Relaxed point defects in Zn3GaAl5S2Se10 (C2)

Each is one defect in a periodic cell, named by the atoms that it adds and removes. Nearby atoms may have rearranged, and its site needn't be the most stable one. Unless it was free, the lattice is the bulk crystal's, which may come from another functional.

One interstitial S atom (Al15Ga3S7Se30Zn9, charge -2), loosely relaxed in r2SCAN+rVV10:
64
Lattice="0 -10.7806 0 -5.2048 -5.3903 -10.3903 10.4429 -5.3903 -5.224" pbc="T T T"
S 3.535 -20.379 -14.689
Al 1.791 -16.221 -13.824
Zn 4.417 -18.976 -13.032
Se 0.109 -14.782 -12.954
Ga 4.396 -13.446 -13.024
Se 2.649 -11.99 -12.178
Se 2.741 -17.464 -12.091
Se 5.163 -14.966 -11.286
S 5.287 -9.496 -11.286
Zn 0.992 -8.13 -11.258
Al 0.927 -13.416 -11.23
Se 7.693 -12.143 -10.467
Se -0.868 -12.042 -10.502
Al 3.583 -10.598 -10.402
Se -0.825 -6.696 -10.376
Se 1.857 -14.977 -9.631
Zn -2.615 -13.55 -9.583
S 1.855 -9.474 -9.601
Al -2.543 -8.11 -9.569
Zn 6.076 -8.079 -9.615
Al 6.08 -13.557 -9.536
Se -4.377 -12.067 -8.797
Se 4.279 -6.684 -8.727
Se 4.418 -12.063 -8.637
Se -4.258 -6.649 -8.632
Al 0.04 -5.46 -8.553
Al 8.489 -10.969 -8.531
Se 7.008 -14.948 -7.855
Ga 2.499 -13.386 -7.869
Se -1.676 -9.488 -7.845
Zn 2.606 -8.233 -7.767
Se -1.748 -14.918 -7.726
Se 0.675 -11.946 -7.714
Se 6.778 -9.5 -7.697
Al -3.423 -10.888 -7.019
Al 5.181 -5.415 -6.975
Se 9.549 -12.096 -6.765
Se 0.99 -6.688 -6.811
Al -0.702 -13.415 -6.12
Al 7.807 -8.044 -6.134
Se 3.431 -14.76 -6.017
S 3.424 -9.601 -6.041
Zn 7.882 -13.603 -5.938
Zn -0.771 -8.1 -5.944
Se 6.094 -12.04 -5.278
Se -2.508 -12.069 -5.188
Se 6.131 -6.655 -5.159
S 1.074 -12.687 -4.952
Al 1.845 -10.604 -4.827
Se 8.792 -9.477 -4.422
Zn 4.273 -8.145 -4.447
Se -0.236 -4.42 -4.302
Al 4.346 -13.281 -4.236
S 0.027 -9.435 -4.246
Se 2.52 -6.675 -3.654
Se 3.114 -11.716 -2.932
Ga 0.95 -2.602 -2.815
Se 5.314 -4.108 -2.736
Zn 0.84 -8.083 -2.554
Al 3.49 -5.428 -1.949
Se -0.894 -1.254 -1.809
S 1.699 -9.485 -0.863
Se 1.713 -4.081 -0.943
Al 0.001 -10.646 -0.034

One interstitial S atom (Al15Ga3S7Se30Zn9, charge -1, atomic moments summing to 0.6 μB), loosely relaxed in r2SCAN+rVV10:
64
Lattice="0 -10.7806 0 -5.2048 -5.3903 -10.3903 10.4429 -5.3903 -5.224" pbc="T T T"
S 3.532 -20.367 -14.714
Al 1.788 -16.244 -13.836
Zn 4.42 -18.985 -13.045
Se 0.047 -14.848 -12.99
Ga 4.397 -13.453 -13.029
Se 2.624 -12.025 -12.195
Se 2.751 -17.473 -12.097
Se 5.179 -14.941 -11.271
Al 0.907 -13.48 -11.278
S 5.264 -9.527 -11.302
Zn 1.007 -8.133 -11.238
Se -0.824 -12.081 -10.447
Se 7.732 -12.091 -10.449
Al 3.55 -10.613 -10.419
Se -0.825 -6.708 -10.373
Se 1.855 -15.022 -9.666
Zn -2.628 -13.564 -9.553
S 1.829 -9.505 -9.574
Al -2.55 -8.11 -9.553
Zn 6.049 -8.104 -9.644
Al 6.104 -13.52 -9.536
Se -4.367 -12.063 -8.784
Se 4.275 -6.697 -8.745
Se 4.402 -12.056 -8.637
Se -4.264 -6.645 -8.625
Al 8.551 -10.921 -8.525
Al 0.036 -5.48 -8.546
Se 7.006 -14.938 -7.865
Ga 2.539 -13.459 -7.928
Se -1.661 -9.482 -7.828
Zn 2.605 -8.229 -7.77
Se -1.783 -14.973 -7.716
Se 0.632 -12.049 -7.693
Se 6.807 -9.492 -7.72
Al -3.42 -10.873 -7.012
Al 5.19 -5.434 -6.997
Se 1.002 -6.681 -6.792
Se 9.559 -12.042 -6.736
Al -0.785 -13.469 -6.106
Al 7.817 -8.042 -6.138
Se 3.417 -14.789 -6.038
Zn 7.881 -13.587 -5.963
S 3.424 -9.574 -6.017
Zn -0.765 -8.085 -5.935
Se 6.066 -12.044 -5.292
S 1.127 -12.53 -5.163
Se -2.519 -12.074 -5.173
Se 6.154 -6.635 -5.162
Al 1.853 -10.468 -4.734
Zn 4.292 -8.096 -4.456
Se 8.78 -9.481 -4.421
Al 4.351 -13.327 -4.264
Se -0.129 -4.338 -4.31
S 0 -9.387 -4.185
Se 2.544 -6.659 -3.589
Se 3.003 -11.813 -2.927
Ga 0.941 -2.588 -2.846
Se 5.322 -4.108 -2.722
Zn 0.84 -8.041 -2.495
Al 3.509 -5.406 -1.88
Se -0.884 -1.245 -1.833
S 1.712 -9.488 -0.857
Se 1.71 -4.079 -0.925
Al 0.007 -10.643 -0.034

One interstitial Se atom (Al15Ga3S6Se31Zn9, charge -2), loosely relaxed in r2SCAN+rVV10:
64
Lattice="0 -10.7806 0 -5.2048 -5.3903 -10.3903 10.4429 -5.3903 -5.224" pbc="T T T"
S 3.521 -20.361 -14.686
Al 1.773 -16.214 -13.816
Zn 4.412 -18.977 -13.025
Se 0.123 -14.735 -12.953
Ga 4.371 -13.451 -13.011
Se 2.636 -11.984 -12.151
Se 2.718 -17.486 -12.099
Se 5.166 -14.972 -11.281
S 5.281 -9.508 -11.285
Al 0.919 -13.405 -11.185
Zn 0.99 -8.168 -11.245
Se 7.689 -12.144 -10.478
Se -0.909 -12.034 -10.519
Al 3.585 -10.607 -10.382
Se -0.828 -6.743 -10.366
Se 1.864 -15.057 -9.686
Zn -2.633 -13.555 -9.584
S 1.857 -9.49 -9.567
Zn 6.089 -8.085 -9.633
Al 6.087 -13.559 -9.538
Al -2.557 -8.126 -9.545
Se -4.382 -12.067 -8.789
Se 4.305 -6.682 -8.739
Se 4.411 -12.092 -8.625
Al 8.485 -10.956 -8.552
Se -4.281 -6.663 -8.625
Al 0.03 -5.48 -8.571
Se 7.041 -14.947 -7.87
Ga 2.526 -13.496 -7.907
Se -1.811 -14.993 -7.768
Se 0.658 -12.112 -7.834
Se -1.665 -9.5 -7.828
Zn 2.619 -8.207 -7.765
Se 6.774 -9.498 -7.706
Al -3.419 -10.893 -7.013
Al 5.234 -5.437 -6.988
Se 9.527 -12.05 -6.75
Se 0.992 -6.676 -6.813
Al -0.75 -13.508 -6.176
Al 7.816 -8.06 -6.131
Se 3.48 -14.809 -6.037
S 3.454 -9.545 -6.019
Zn 7.869 -13.586 -5.943
Zn -0.763 -8.089 -5.938
Se 6.075 -12.025 -5.276
Al 10.423 -16.036 -5.248
Se -2.486 -12.095 -5.205
Se 6.176 -6.637 -5.149
Se 1.162 -12.639 -5.046
Al 1.937 -10.451 -4.677
Se 8.79 -9.486 -4.412
Zn 4.302 -8.08 -4.437
Al 4.309 -13.257 -4.253
Se -0.25 -4.408 -4.338
S 0.031 -9.395 -4.206
Se 2.501 -6.655 -3.66
Se 3.164 -11.655 -2.875
Ga 0.977 -2.551 -2.793
Se 5.28 -4.091 -2.748
Zn 0.819 -8.028 -2.514
Al 3.459 -5.404 -1.957
Se -0.904 -1.248 -1.802
S 1.67 -9.478 -0.86
Se 1.69 -4.068 -0.937

One interstitial Se atom (Al15Ga3S6Se31Zn9, charge -1, atomic moments summing to 0.6 μB), loosely relaxed in r2SCAN+rVV10:
64
Lattice="0 -10.7806 0 -5.2048 -5.3903 -10.3903 10.4429 -5.3903 -5.224" pbc="T T T"
S 3.527 -20.358 -14.706
Al 1.782 -16.241 -13.836
Zn 4.415 -18.984 -13.036
Se 0.059 -14.823 -12.989
Ga 4.38 -13.454 -13.019
Se 2.618 -12.011 -12.184
Se 2.732 -17.483 -12.1
Se 5.175 -14.953 -11.274
Al 0.91 -13.47 -11.271
S 5.263 -9.529 -11.297
Zn 1.004 -8.159 -11.235
Se -0.837 -12.075 -10.465
Se 7.711 -12.102 -10.455
Al 3.553 -10.615 -10.405
Se -0.827 -6.732 -10.377
Se 1.847 -15.055 -9.696
Zn -2.634 -13.562 -9.569
S 1.828 -9.514 -9.556
Zn 6.059 -8.104 -9.647
Al 6.092 -13.532 -9.535
Al -2.555 -8.116 -9.539
Se -4.371 -12.067 -8.782
Se 4.295 -6.685 -8.756
Se 4.389 -12.07 -8.624
Se -4.281 -6.657 -8.628
Al 0.025 -5.491 -8.562
Al 8.522 -10.927 -8.534
Se 7.04 -14.935 -7.881
Ga 2.546 -13.518 -7.948
Se -1.827 -15.017 -7.751
Se -1.66 -9.491 -7.819
Zn 2.617 -8.202 -7.78
Se 0.606 -12.138 -7.727
Se 6.792 -9.489 -7.717
Al -3.418 -10.883 -7.007
Al 5.23 -5.437 -7.011
Se 1.001 -6.669 -6.8
Se 9.539 -12.026 -6.732
Se 3.457 -14.824 -6.053
Al -0.834 -13.538 -6.135
Al 7.816 -8.056 -6.127
Zn 7.872 -13.585 -5.958
S 3.463 -9.511 -6.013
Zn -0.766 -8.071 -5.938
Se 6.058 -12.042 -5.289
Se 1.235 -12.521 -5.191
Se -2.501 -12.088 -5.176
Se 6.186 -6.609 -5.158
Al 1.928 -10.347 -4.663
Se 8.788 -9.489 -4.414
Zn 4.331 -8.047 -4.445
Al 4.324 -13.308 -4.268
Se -0.167 -4.353 -4.322
S 0.009 -9.357 -4.178
Se 2.538 -6.651 -3.597
Se 3.052 -11.752 -2.893
Ga 0.936 -2.604 -2.805
Se 5.305 -4.1 -2.732
Zn 0.826 -8.012 -2.479
Al 3.497 -5.398 -1.89
Se -0.895 -1.255 -1.821
S 1.691 -9.482 -0.86
Se 1.699 -4.085 -0.907
Al -0.009 -10.644 -0.031

One interstitial Zn atom (Al15Ga3S6Se30Zn10, charge +2), loosely relaxed in r2SCAN+rVV10:
64
Lattice="0 -10.7806 0 -5.2048 -5.3903 -10.3903 10.4429 -5.3903 -5.224" pbc="T T T"
Al 5.234 -21.342 -15.572
Se 3.577 -14.856 -14.764
S 3.501 -20.276 -14.702
Se 6.016 -17.4 -13.987
Al 1.775 -16.196 -13.767
Zn 4.37 -18.926 -12.998
Ga 4.372 -13.392 -13.002
Se 0.121 -9.455 -13.048
Se -0.028 -14.861 -12.93
Se 2.586 -11.962 -12.217
Al -1.659 -10.716 -12.136
Se 2.72 -17.41 -12.011
S -3.473 -14.902 -11.253
Al 0.864 -13.389 -11.299
S 5.24 -9.5 -11.299
Se 5.165 -14.85 -11.233
Se -3.516 -9.453 -11.19
Zn 0.992 -8.065 -11.145
Se 7.771 -11.979 -10.47
Se -0.905 -6.613 -10.454
Al 3.506 -10.565 -10.43
Se -0.807 -12.004 -10.332
Zn 6.026 -8.089 -9.66
Se 1.822 -14.847 -9.579
Zn -2.702 -13.452 -9.622
Al 6.125 -13.43 -9.531
S 1.777 -9.51 -9.519
Al -2.555 -8.007 -9.465
Se 4.288 -6.613 -8.797
Al -0.04 -16.115 -8.646
Se 4.42 -11.956 -8.617
Se -4.283 -6.574 -8.569
Al 8.611 -10.859 -8.547
Se 7.063 -14.831 -7.858
Ga 2.594 -13.326 -7.876
Zn 2.752 -8.228 -7.853
Se -1.659 -9.484 -7.84
Se -1.806 -14.84 -7.724
Se 6.892 -9.434 -7.742
Al 5.338 -16.252 -7.065
Se 0.836 -11.941 -6.993
Al -3.477 -10.8 -7.009
Se 0.885 -6.764 -6.959
Se 9.539 -6.564 -7.001
Se 3.55 -14.759 -6.084
Al -0.93 -13.342 -6.13
S 3.494 -9.504 -6.075
Al 7.834 -8.033 -6.073
Zn 7.92 -13.469 -5.943
Zn -0.91 -8.152 -5.912
Se 6.063 -11.974 -5.258
Al 1.754 -10.557 -5.19
Zn 1.756 -5.422 -5.197
Se -2.567 -11.973 -5.128
Se 6.171 -6.596 -5.141
Zn 4.403 -8.148 -4.463
S 0.017 -9.501 -4.307
Se -0.041 -3.982 -4.305
Al 4.439 -13.35 -4.248
Se 2.674 -11.947 -3.392
Se 2.615 -6.758 -3.421
Zn 0.755 -8.226 -2.524
Ga 0.921 -2.552 -2.509
Se -0.781 -6.611 -1.591

One interstitial Zn atom (Al15Ga3S6Se30Zn10, charge +1, atomic moments summing to 0.6 μB), loosely relaxed in r2SCAN+rVV10:
64
Lattice="0 -10.7806 0 -5.2048 -5.3903 -10.3903 10.4429 -5.3903 -5.224" pbc="T T T"
Al 5.204 -21.348 -15.58
Se 3.577 -14.866 -14.766
S 3.497 -20.259 -14.69
Se 6.021 -17.398 -13.983
Al 1.773 -16.203 -13.774
Zn 4.372 -18.913 -12.994
Ga 4.371 -13.397 -13.007
Se 0.122 -9.453 -13.026
Se -0.032 -14.872 -12.947
Se 2.587 -11.966 -12.219
Al -1.648 -10.728 -12.107
Se 2.72 -17.402 -12.008
Al 0.874 -13.421 -11.308
S 5.242 -9.49 -11.305
S -3.491 -14.904 -11.241
Se 5.171 -14.851 -11.236
Se -3.483 -9.518 -11.132
Zn 0.989 -8.061 -11.144
Se 7.775 -11.991 -10.474
Se -0.919 -6.629 -10.454
Al 3.521 -10.574 -10.429
Se 7.865 -17.378 -10.341
Se -0.778 -12.03 -10.324
Se 1.812 -14.884 -9.633
Zn -2.696 -13.452 -9.625
Zn 6.023 -8.097 -9.646
Al 6.108 -13.415 -9.529
S 1.791 -9.503 -9.529
Al -2.56 -8.031 -9.463
Se 4.305 -6.601 -8.784
Al -0.037 -16.11 -8.671
Se 4.425 -11.944 -8.632
Al 8.622 -10.841 -8.577
Se -4.289 -6.579 -8.58
Se 7.058 -14.823 -7.864
Ga 2.556 -13.335 -7.858
Zn 2.747 -8.207 -7.867
Se -1.667 -9.472 -7.814
Se -1.807 -14.839 -7.745
Se 6.899 -9.436 -7.734
Al 5.342 -16.243 -7.034
Se 0.765 -11.884 -6.998
Al -3.472 -10.807 -6.996
Se 0.891 -6.75 -6.972
Se 9.477 -6.515 -6.999
Al -0.936 -13.341 -6.138
S 3.478 -9.492 -6.098
Al 7.84 -8.022 -6.069
Se 3.59 -14.791 -6.029
Zn 7.931 -13.471 -5.956
Zn -0.886 -8.144 -5.902
Se 6.082 -11.983 -5.268
Al 1.751 -10.568 -5.202
Zn 1.756 -5.412 -5.193
Se 6.167 -6.617 -5.127
Zn 4.385 -8.158 -4.472
S 0.033 -9.49 -4.294
Se -0.059 -3.991 -4.347
Al 4.453 -13.35 -4.244
Se 2.721 -11.913 -3.426
Se 2.616 -6.755 -3.414
Zn 0.762 -8.215 -2.515
Ga 0.927 -2.541 -2.481
Se -0.787 -6.599 -1.61

One interstitial Ga atom (Al15Ga4S6Se30Zn9, charge +3), relaxed in r2SCAN+rVV10:
64
Lattice="0 -10.7806 0 -5.2048 -5.3903 -10.3903 10.4429 -5.3903 -5.224" pbc="T T T"
Al 5.234 -21.362 -15.553
S 3.501 -20.301 -14.677
Se 3.58 -14.884 -14.744
Se 6.007 -17.413 -13.956
Al 1.76 -16.209 -13.754
Se 6.143 -11.981 -13.766
Zn 4.362 -18.944 -12.971
Ga 4.365 -13.424 -12.975
Se 0.138 -9.48 -13.026
Se -0.062 -14.888 -12.911
Se 2.584 -11.979 -12.191
Al -1.66 -10.69 -12.102
Se 2.712 -17.416 -11.999
Al 0.857 -13.408 -11.302
S 5.236 -9.522 -11.275
S -3.469 -14.924 -11.244
Se 5.158 -14.887 -11.211
Se -3.535 -9.483 -11.146
Zn 1.008 -8.081 -11.12
Se 7.744 -12.001 -10.449
Al 3.498 -10.581 -10.406
Se -0.888 -6.641 -10.389
Se 7.887 -17.388 -10.319
Se -0.833 -12.036 -10.341
Zn 6.024 -8.106 -9.653
Se 1.831 -14.869 -9.587
Zn -2.733 -13.468 -9.604
Al 6.096 -13.46 -9.513
S 1.76 -9.534 -9.487
Al -2.572 -8.02 -9.428
Se 4.274 -6.63 -8.793
Al -0.048 -16.076 -8.633
Se 4.401 -11.981 -8.581
Al 8.583 -10.919 -8.512
Ga 2.552 -13.333 -7.891
Zn 2.794 -8.278 -7.854
Se 7.042 -14.84 -7.824
Se -1.647 -9.497 -7.819
Se -1.845 -14.867 -7.705
Se 6.901 -9.45 -7.736
Al 5.357 -5.533 -7.06
Se 0.823 -11.945 -6.979
Al -3.47 -10.819 -6.982
Se 9.53 -6.585 -6.99
Se 0.877 -6.771 -6.929
Se 9.659 -12.02 -6.777
Al -0.948 -13.35 -6.152
Se 3.544 -14.779 -6.063
S 3.496 -9.529 -6.058
Al 7.842 -8.065 -6.05
Zn 7.911 -13.491 -5.903
Zn -0.966 -8.195 -5.866
Se 6.043 -11.996 -5.248
Al 1.749 -10.569 -5.175
Ga 1.746 -5.424 -5.173
Se 6.184 -6.613 -5.118
Zn 4.45 -8.195 -4.47
S 0.006 -9.526 -4.287
Se -0.046 -3.99 -4.281
Al 4.442 -13.355 -4.19
Se 2.667 -11.95 -3.37
Se 2.611 -6.77 -3.415
Zn 0.694 -8.28 -2.483
Ga 0.941 -2.551 -2.446

One interstitial Ga atom (Al15Ga4S6Se30Zn9, charge +1), relaxed in r2SCAN+rVV10:
64
Lattice="0 -10.7806 0 -5.2048 -5.3903 -10.3903 10.4429 -5.3903 -5.224" pbc="T T T"
S 3.481 -20.337 -14.719
Se 3.539 -14.901 -14.749
Se 6.022 -17.456 -13.977
Al 1.709 -16.228 -13.759
Se 6.148 -11.995 -13.792
Zn 4.283 -18.898 -13.106
Ga 4.355 -13.435 -13.004
Se -0.076 -14.894 -12.915
Se 2.573 -12.01 -12.189
Se 2.674 -17.453 -12.012
Se 5.135 -14.924 -11.259
Al 0.835 -13.457 -11.274
Se -3.519 -9.51 -11.207
S 5.048 -9.393 -11.206
Zn 0.958 -8.172 -11.174
Ga 7.402 -9.858 -10.977
Se -0.906 -6.68 -10.477
Se -0.808 -12.003 -10.366
Se 7.879 -17.324 -10.328
Se 7.841 -12.306 -10.325
Al 3.412 -10.683 -10.338
Zn -2.727 -13.422 -9.8
Se 1.836 -14.891 -9.579
Al 6.019 -13.583 -9.463
S 1.732 -9.543 -9.471
Al -2.574 -8.061 -9.514
Zn 6.018 -7.944 -9.448
Se 4.201 -6.608 -8.711
Se 4.381 -12.042 -8.568
Al 0.058 -5.519 -8.649
Al 8.699 -10.818 -8.544
Se -1.655 -14.767 -7.976
Se -1.677 -9.536 -7.897
Se 6.98 -14.941 -7.792
Ga 2.564 -13.462 -7.753
Zn 2.605 -8.205 -7.754
Se 6.866 -9.505 -7.696
Al -3.468 -10.833 -7.012
Se 9.515 -6.635 -6.995
Se 0.787 -12.054 -6.934
Al 5.186 -5.462 -6.925
Se 9.634 -12.067 -6.805
Se 0.933 -6.66 -6.81
S 3.464 -9.56 -6.068
Zn -0.679 -8.268 -6.062
Se 3.39 -14.882 -5.973
Al -0.976 -13.501 -5.988
Zn 7.88 -13.507 -5.964
Al 7.791 -8.06 -6.046
Al 10.426 -15.996 -5.22
Se 6.031 -12.026 -5.249
Al 1.747 -10.646 -5.178
Se 6.112 -6.682 -5.1
Zn 4.23 -8.143 -4.404
Al 4.378 -13.437 -4.295
S 0.015 -9.569 -4.311
Se 0.091 -4.124 -4.309
Se 2.499 -6.674 -3.575
Se 2.661 -12.002 -3.365
Se 5.295 -4.122 -2.677
Zn 0.827 -8.179 -2.613
Ga 0.887 -2.65 -2.557
Al 3.493 -5.443 -1.852
S 1.698 -9.553 -0.924

One interstitial Ga atom (Al15Ga4S6Se30Zn9, charge +2, atomic moments summing to 0.7 μB), relaxed in r2SCAN+rVV10:
64
Lattice="0 -10.7806 0 -5.2048 -5.3903 -10.3903 10.4429 -5.3903 -5.224" pbc="T T T"
Al 5.211 -21.358 -15.514
S 3.477 -20.283 -14.662
Se 3.583 -14.875 -14.749
Se 5.996 -17.426 -13.981
Al 1.79 -16.206 -13.732
Se 6.147 -11.982 -13.746
Zn 4.359 -18.935 -12.969
Ga 4.369 -13.428 -12.974
Se 0.103 -9.477 -13.028
Se -0.024 -14.887 -12.902
Se 2.586 -11.985 -12.212
Al -1.666 -10.738 -12.09
Se 2.724 -17.417 -11.972
Al 0.865 -13.405 -11.279
S 5.256 -9.51 -11.29
S -3.493 -14.937 -11.206
Se 5.159 -14.877 -11.202
Se -3.532 -9.473 -11.165
Zn 0.989 -8.082 -11.136
Se -0.927 -6.634 -10.463
Se 7.767 -11.987 -10.443
Al 3.518 -10.582 -10.444
Se 7.861 -17.378 -10.342
Se -0.804 -12.029 -10.288
Se 1.825 -14.861 -9.56
Zn -2.708 -13.48 -9.589
Zn 6.025 -8.106 -9.636
Al 6.122 -13.444 -9.512
S 1.786 -9.543 -9.527
Al -2.576 -8.019 -9.448
Se 4.289 -6.625 -8.777
Al -0.049 -16.138 -8.66
Se 4.413 -11.96 -8.62
Al 8.569 -10.864 -8.499
Se 7.104 -14.844 -7.862
Ga 2.597 -13.33 -7.863
Zn 2.78 -8.279 -7.868
Se -1.693 -9.51 -7.827
Se -1.801 -14.87 -7.699
Se 6.845 -9.45 -7.696
Al 5.375 -16.257 -7.068
Se 0.824 -6.906 -7.059
Se 0.834 -11.958 -6.97
Al -3.503 -10.831 -6.999
Se 9.517 -6.561 -6.949
Se 9.648 -12.015 -6.79
Se 3.657 -14.711 -6.111
Al -0.94 -13.354 -6.108
S 3.49 -9.521 -6.053
Al 7.819 -8.048 -6.044
Zn 7.909 -13.485 -5.919
Zn -0.957 -8.201 -5.883
Se 6.074 -11.974 -5.221
Al 1.747 -10.572 -5.172
Ga 1.739 -5.495 -5.211
Se 6.162 -6.6 -5.122
Zn 4.427 -8.184 -4.444
S 0.01 -9.52 -4.281
Al 4.442 -13.348 -4.223
Se -0.139 -3.938 -4.221
Se 2.655 -11.962 -3.375
Se 2.636 -6.859 -3.323
Zn 0.719 -8.272 -2.47
Ga 0.894 -2.546 -2.464

One interstitial Al atom (Al16Ga3S6Se30Zn9, charge +3), relaxed in r2SCAN+rVV10:
64
Lattice="0 -10.7806 0 -5.2048 -5.3903 -10.3903 10.4429 -5.3903 -5.224" pbc="T T T"
Se 5.979 -17.416 -14.009
Al 1.731 -16.212 -13.811
Se 6.117 -11.982 -13.821
Zn 4.329 -18.948 -13.029
Ga 4.338 -13.421 -13.029
Se 2.552 -11.983 -12.246
Se 2.687 -17.415 -12.055
Al 0.826 -13.41 -11.354
Se 5.128 -14.888 -11.266
S 5.203 -9.528 -11.334
Se -3.562 -9.488 -11.196
Zn 0.983 -8.071 -11.169
Se 7.715 -12.001 -10.503
Al 3.466 -10.584 -10.461
Se 7.859 -17.394 -10.376
Se -0.858 -12.034 -10.39
Se -0.919 -6.64 -10.442
Zn -2.76 -13.467 -9.662
Zn 5.995 -8.114 -9.714
Se 1.803 -14.871 -9.64
Al 6.067 -13.463 -9.568
S 1.732 -9.531 -9.54
Al -2.597 -8.023 -9.479
Se 4.246 -6.636 -8.85
Al -0.075 -16.081 -8.683
Se 4.373 -11.984 -8.636
Al 8.552 -10.924 -8.562
Ga 2.517 -13.324 -7.95
Se 7.011 -14.847 -7.882
Se -1.673 -9.498 -7.868
Zn 2.765 -8.278 -7.904
Se -1.874 -14.868 -7.761
Se 6.871 -9.453 -7.79
Al 5.328 -5.539 -7.116
Se 0.788 -11.939 -7.033
Al -3.498 -10.82 -7.035
Se 0.856 -6.758 -6.964
Se 9.501 -6.586 -7.044
Se 9.624 -12.027 -6.826
Al -0.974 -13.355 -6.205
Se 3.503 -14.784 -6.115
S 3.467 -9.534 -6.111
Al 7.813 -8.068 -6.105
Zn 7.874 -13.504 -5.958
Zn -0.992 -8.194 -5.915
Se 6.012 -12.002 -5.303
Al 10.41 -15.974 -5.217
Al 1.719 -10.571 -5.226
Se 6.154 -6.617 -5.172
Al 1.719 -5.412 -5.226
Zn 4.421 -8.2 -4.521
Se 8.754 -9.493 -4.406
S 8.675 -14.917 -4.341
S -0.023 -9.528 -4.335
Se -0.059 -3.997 -4.333
Al 4.413 -13.359 -4.241
Se 2.577 -6.757 -3.482
Se 2.643 -11.948 -3.42
Se 5.317 -4.088 -2.682
Se 5.117 -9.501 -2.574
Zn 0.67 -8.278 -2.534
Ga 0.918 -2.545 -2.488
Al 3.518 -5.305 -1.765
S 1.708 -9.536 -0.907

One interstitial Al atom (Al16Ga3S6Se30Zn9, charge +2, atomic moments summing to 0.6 μB), loosely relaxed in r2SCAN+rVV10:
64
Lattice="0 -10.7806 0 -5.2048 -5.3903 -10.3903 10.4429 -5.3903 -5.224" pbc="T T T"
S 3.464 -20.281 -14.71
Se 5.989 -17.408 -14.001
Al 1.727 -16.212 -13.82
Se 6.111 -11.989 -13.834
Zn 4.338 -18.925 -13.018
Ga 4.339 -13.425 -13.031
Se 2.555 -11.986 -12.254
Se 2.682 -17.405 -12.056
Al -1.682 -10.695 -12.129
Al 0.839 -13.436 -11.362
Se 5.133 -14.888 -11.266
S 5.209 -9.516 -11.339
Zn 0.979 -8.07 -11.173
Se -3.534 -9.536 -11.143
Se 7.718 -12.012 -10.509
Al 3.479 -10.589 -10.467
Se 7.854 -17.411 -10.368
Se -0.834 -12.056 -10.393
Se -0.932 -6.656 -10.445
Se 1.795 -14.898 -9.685
Zn -2.753 -13.465 -9.664
Zn 5.995 -8.122 -9.696
Al 6.051 -13.444 -9.565
S 1.743 -9.528 -9.555
Al -2.599 -8.047 -9.478
Se 4.263 -6.624 -8.839
Al -0.071 -16.079 -8.71
Se 4.379 -11.961 -8.659
Al 8.573 -10.908 -8.596
Se 6.997 -14.84 -7.884
Ga 2.496 -13.334 -7.932
Zn 2.762 -8.265 -7.921
Se -1.871 -14.867 -7.784
Se -1.674 -9.485 -7.842
Se 6.889 -9.456 -7.785
Al 5.325 -5.532 -7.082
Se 0.733 -11.891 -7.043
Al -3.489 -10.821 -7.021
Se 0.864 -6.762 -6.988
Se 9.438 -6.524 -7.025
Se 9.621 -12.019 -6.844
Al -0.971 -13.356 -6.216
Se 3.534 -14.83 -6.055
S 3.455 -9.523 -6.132
Al 7.817 -8.05 -6.102
Zn 7.883 -13.504 -5.968
Zn -0.967 -8.191 -5.9
Se 6.023 -12.015 -5.305
Al 10.379 -15.969 -5.215
Al 1.721 -10.586 -5.236
Se 6.144 -6.64 -5.153
Al 1.72 -5.429 -5.226
Zn 4.392 -8.206 -4.522
Se 8.754 -9.495 -4.411
Se -0.073 -4.028 -4.398
S -0.009 -9.529 -4.324
Al 4.412 -13.361 -4.235
Se 2.569 -6.76 -3.461
Se 2.681 -11.917 -3.447
Se 5.319 -4.085 -2.666
Se 5.111 -9.507 -2.588
Zn 0.677 -8.274 -2.529
Ga 0.904 -2.536 -2.468
S 1.691 -9.537 -0.893

S in place of one Ga atom (Al15Ga2S7Se30Zn9, charge +3), loosely relaxed in r2SCAN+rVV10:
63
Lattice="0 -10.7806 0 -5.2048 -5.3903 -10.3903 10.4429 -5.3903 -5.224" pbc="T T T"
S 3.456 -20.254 -14.694
Se 6.07 -17.418 -13.917
Se 6.044 -11.918 -13.754
Zn 4.366 -18.924 -13.012
S 4.345 -13.26 -13.037
Se 2.662 -11.888 -12.299
Se 2.657 -17.422 -12.113
Al 0.886 -13.459 -11.34
S 5.283 -9.469 -11.335
Zn 0.904 -8.081 -11.264
Se -3.496 -9.513 -11.187
S -3.487 -14.936 -11.145
Se 5.117 -15.261 -10.781
Se -0.973 -6.654 -10.461
Se -0.756 -12.052 -10.35
Se 7.813 -12.054 -10.389
Al 3.61 -10.562 -10.402
Zn 6.159 -8.019 -9.8
S 1.779 -9.536 -9.663
Se 1.793 -14.898 -9.624
Zn -2.631 -13.48 -9.536
Al -2.592 -8.084 -9.468
Al 6.198 -13.492 -9.404
Se 4.57 -16.996 -9.134
Se 4.409 -12.045 -8.64
Al 8.496 -10.662 -8.572
Al -0.018 -5.461 -8.631
Se 6.639 -9.395 -7.853
Se 7.31 -14.785 -7.777
Ga 2.619 -13.467 -7.848
Se -1.806 -14.953 -7.72
Se -1.745 -9.421 -7.719
Zn 2.177 -8.501 -7.71
Al 5.448 -16.05 -7.067
Se 0.844 -12.058 -7.03
Se 9.522 -6.648 -7.02
Al -3.419 -10.906 -6.885
Se 1.01 -6.635 -6.856
Se 9.369 -11.607 -6.502
Al 7.75 -8.098 -6.229
Se 3.487 -14.943 -6.113
Al -0.828 -13.537 -6.09
S 3.429 -9.566 -6.128
Zn -0.721 -8.064 -5.883
Zn 7.78 -13.408 -5.828
Al 10.324 -15.955 -5.254
Se 5.857 -12.028 -5.321
Se 6.127 -6.662 -5.252
Al 1.745 -10.714 -5.207
Se -2.358 -12.041 -5.101
Se 8.844 -9.866 -4.851
Zn 4.219 -8.068 -4.53
Al 4.332 -13.53 -4.327
S 0.065 -9.559 -4.285
Se 0.02 -4.171 -4.301
Se 2.489 -6.634 -3.572
Al 6.922 -10.901 -3.531
Se 2.65 -12.06 -3.389
Se 5.25 -9.418 -2.694
Zn 1.319 -8.492 -2.699
Se 5.302 -4.168 -2.691
Ga 0.875 -2.688 -2.568
Al 3.515 -5.465 -1.795
